Relaxed structures from a DFT study of HBr adsorbed on aminated monoclinic HfO2(001), with 3.8 bridging NH2 and 3.8 bridging OH per nm²

They can include metastable forms and reference structures, such as a clean host or a free molecule. Learned potentials proposed many of the starting structures, and made any amorphous part.

A slab (BrH25Hf32N8O64), relaxed in r2SCAN+rVV10 with the first 40 atoms held:
130
Lattice="10.179 0 0 0 10.3684 0 0 0 29" pbc="T T F"
H 4.284 1.05 5.001
H 9.373 1.047 5
H 4.287 6.232 5
H 9.374 6.232 5.001
H 3.098 2.048 5.49
H 8.188 2.046 5.488
H 3.101 7.231 5.486
H 8.187 7.23 5.488
N 3.767 1.36 5.815
N 8.857 1.359 5.814
N 3.769 6.543 5.813
N 8.856 6.543 5.814
O 4.429 3.962 6.258
O 9.518 3.962 6.258
O 4.428 9.146 6.258
O 9.518 9.146 6.258
H 0.518 0.019 6.366
H 5.608 0.019 6.365
H 0.519 5.203 6.365
H 5.607 5.203 6.369
O 1.145 0.739 6.639
O 6.234 0.739 6.64
O 1.146 5.925 6.638
O 6.234 5.923 6.642
Hf 2.993 4.974 7.156
Hf 8.082 4.974 7.157
Hf 2.992 10.159 7.157
Hf 8.082 10.158 7.157
Hf 5.071 2.413 7.383
Hf 10.161 2.412 7.382
Hf 5.071 7.597 7.383
Hf 10.16 7.596 7.383
O 1.775 3.385 7.637
O 6.864 3.384 7.637
O 1.775 8.568 7.637
O 6.864 8.569 7.637
O 3.574 1.24 8.471
O 8.664 1.239 8.471
O 3.574 6.424 8.47
O 8.663 6.423 8.471
O 4.039 3.896 8.771
O 9.128 3.895 8.77
O 4.043 9.082 8.771
O 9.125 9.083 8.779
O 0.775 1.696 9.334
O 5.877 1.686 9.328
O 0.781 6.88 9.33
O 5.871 6.876 9.324
Hf 2.464 2.774 9.652
Hf 7.557 2.775 9.659
Hf 2.466 7.962 9.654
Hf 7.548 7.966 9.659
Hf 4.709 0.218 10.113
Hf 9.784 0.223 10.116
Hf 4.693 5.409 10.103
Hf 9.789 5.405 10.104
O 1.325 9.498 10.349
O 1.324 4.305 10.356
O 6.407 4.297 10.358
O 6.416 9.484 10.389
O 3.134 1.332 11.043
O 3.127 6.517 11.043
O 8.216 6.521 11.04
O 8.206 1.334 11.082
O 3.619 3.839 11.325
O 8.714 3.833 11.318
O 3.632 9.023 11.32
O 8.712 9.03 11.344
O 0.332 0.853 12.019
O 5.44 0.875 12.021
O 0.325 6.035 12.014
O 5.44 6.063 11.992
Hf 7.158 4.966 12.239
Hf 2.046 4.941 12.262
Hf 2.055 10.121 12.258
Hf 7.161 10.142 12.308
Hf 4.261 2.388 12.706
Hf 9.375 2.389 12.737
Hf 4.298 7.582 12.712
Hf 9.382 7.593 12.72
O 0.885 3.457 13.017
O 5.954 3.498 13.028
O 0.926 8.599 12.974
O 6.002 8.649 13.036
O 2.697 1.264 13.595
O 2.72 6.445 13.598
O 7.8 6.467 13.601
O 7.771 1.276 13.726
O 3.175 3.922 13.902
O 8.26 3.954 13.862
O 3.197 9.107 13.877
O 8.324 9.145 13.944
O 4.961 1.806 14.717
O 10.038 1.832 14.72
O 4.968 6.982 14.729
O 10.058 6.994 14.739
Hf 6.708 2.83 14.912
Hf 1.701 7.907 14.948
Hf 1.673 2.753 15.006
Hf 6.777 7.929 14.978
Hf 3.74 0.197 15.205
Hf 3.747 5.385 15.222
Hf 8.844 5.391 15.204
Hf 8.904 0.224 15.338
O 0.565 9.627 15.515
O 0.52 4.456 15.679
O 5.617 4.47 15.69
O 5.572 9.575 15.684
H 1.141 5.168 15.987
H 6.248 5.193 15.98
H 1.123 10.299 15.978
O 2.36 1.238 16.118
O 2.32 6.395 16.129
O 7.4 6.375 16.122
H 6.157 10.268 16.064
O 7.189 1.209 16.231
N 8.06 3.768 16.486
N 2.936 9.002 16.539
N 2.979 3.826 16.565
N 8.027 8.964 16.55
H 8.797 3.143 16.815
H 8.74 8.298 16.833
H 3.617 3.113 16.896
H 3.591 8.32 16.901
H 7.509 1.409 17.13
H 7.579 4.089 17.32
H 2.398 9.334 17.334
H 2.451 4.132 17.375
H 7.574 9.231 17.417
Br 9.706 1.087 17.914

A slab (BrH25Hf32N8O64), relaxed in r2SCAN+rVV10 with the first 40 atoms held:
130
Lattice="10.179 0 0 0 10.3684 0 0 0 29" pbc="T T F"
H 4.284 1.05 5.001
H 9.373 1.047 5
H 4.287 6.232 5
H 9.374 6.232 5.001
H 3.098 2.048 5.49
H 8.188 2.046 5.488
H 3.101 7.231 5.486
H 8.187 7.23 5.488
N 3.767 1.36 5.815
N 8.857 1.359 5.814
N 3.769 6.543 5.813
N 8.856 6.543 5.814
O 4.429 3.962 6.258
O 9.518 3.962 6.258
O 4.428 9.146 6.258
O 9.518 9.146 6.258
H 0.518 0.019 6.366
H 5.608 0.019 6.365
H 0.519 5.203 6.365
H 5.607 5.203 6.369
O 1.145 0.739 6.639
O 6.234 0.739 6.64
O 1.146 5.925 6.638
O 6.234 5.923 6.642
Hf 2.993 4.974 7.156
Hf 8.082 4.974 7.157
Hf 2.992 10.159 7.157
Hf 8.082 10.158 7.157
Hf 5.071 2.413 7.383
Hf 10.161 2.412 7.382
Hf 5.071 7.597 7.383
Hf 10.16 7.596 7.383
O 1.775 3.385 7.637
O 6.864 3.384 7.637
O 1.775 8.568 7.637
O 6.864 8.569 7.637
O 3.574 1.24 8.471
O 8.664 1.239 8.471
O 3.574 6.424 8.47
O 8.663 6.423 8.471
O 4.039 3.895 8.77
O 9.129 3.896 8.77
O 4.043 9.083 8.773
O 9.122 9.08 8.79
O 0.78 1.69 9.329
O 5.873 1.691 9.332
O 0.784 6.876 9.322
O 5.869 6.88 9.328
Hf 2.466 2.773 9.653
Hf 7.557 2.776 9.656
Hf 2.463 7.964 9.65
Hf 7.545 7.965 9.668
Hf 4.714 0.216 10.115
Hf 9.784 0.226 10.117
Hf 4.698 5.404 10.102
Hf 9.783 5.413 10.103
O 1.318 4.302 10.357
O 6.413 4.304 10.357
O 1.32 9.488 10.362
O 6.425 9.489 10.391
O 3.142 1.332 11.046
O 3.129 6.52 11.038
O 8.217 6.527 11.043
O 8.214 1.337 11.059
O 3.621 3.839 11.321
O 8.714 3.844 11.321
O 3.628 9.024 11.321
O 8.718 9.044 11.389
O 0.35 0.877 12.008
O 5.436 0.852 12.034
O 5.427 6.044 12.004
O 0.333 6.059 12.002
Hf 2.048 4.949 12.252
Hf 7.149 4.952 12.258
Hf 2.055 10.127 12.263
Hf 7.162 10.138 12.329
Hf 4.285 2.393 12.707
Hf 9.371 2.401 12.71
Hf 4.282 7.579 12.695
Hf 9.385 7.59 12.742
O 0.889 3.475 13.025
O 5.982 3.461 13.014
O 0.918 8.624 13.006
O 6.01 8.613 13.02
O 2.703 1.269 13.606
O 7.826 1.288 13.641
O 2.715 6.45 13.595
O 7.798 6.469 13.597
O 3.185 3.93 13.885
O 8.275 3.95 13.889
O 3.208 9.115 13.888
O 8.272 9.141 14.06
O 4.938 1.82 14.735
O 10.055 1.835 14.72
O 4.952 6.984 14.713
O 10.078 6.96 14.723
Hf 1.697 2.758 14.959
Hf 6.745 2.759 14.971
Hf 1.696 7.914 14.966
Hf 6.729 7.906 14.965
Hf 3.758 0.201 15.217
Hf 3.753 5.377 15.213
Hf 8.838 5.394 15.215
Hf 8.897 0.309 15.37
O 0.582 9.615 15.575
O 5.623 9.617 15.648
O 0.519 4.419 15.705
O 5.594 4.432 15.692
H 1.196 10.321 15.906
H 1.137 5.14 15.995
H 6.234 5.164 15.95
H 6.239 10.33 15.987
O 2.31 1.219 16.133
O 7.303 1.221 16.13
O 7.322 6.332 16.07
O 2.329 6.386 16.132
N 2.98 3.802 16.546
N 8.071 3.815 16.539
N 3 8.989 16.548
H 8.769 3.147 16.837
H 3.651 3.117 16.873
H 3.675 8.307 16.874
Br 8.149 8.816 17.298
H 2.471 4.131 17.357
H 7.559 4.107 17.363
H 2.47 9.275 17.363
N 9.81 1.027 17.502
H 0.45 1.629 17.505
H 10.071 0.169 17.977
H 9.063 1.441 18.049
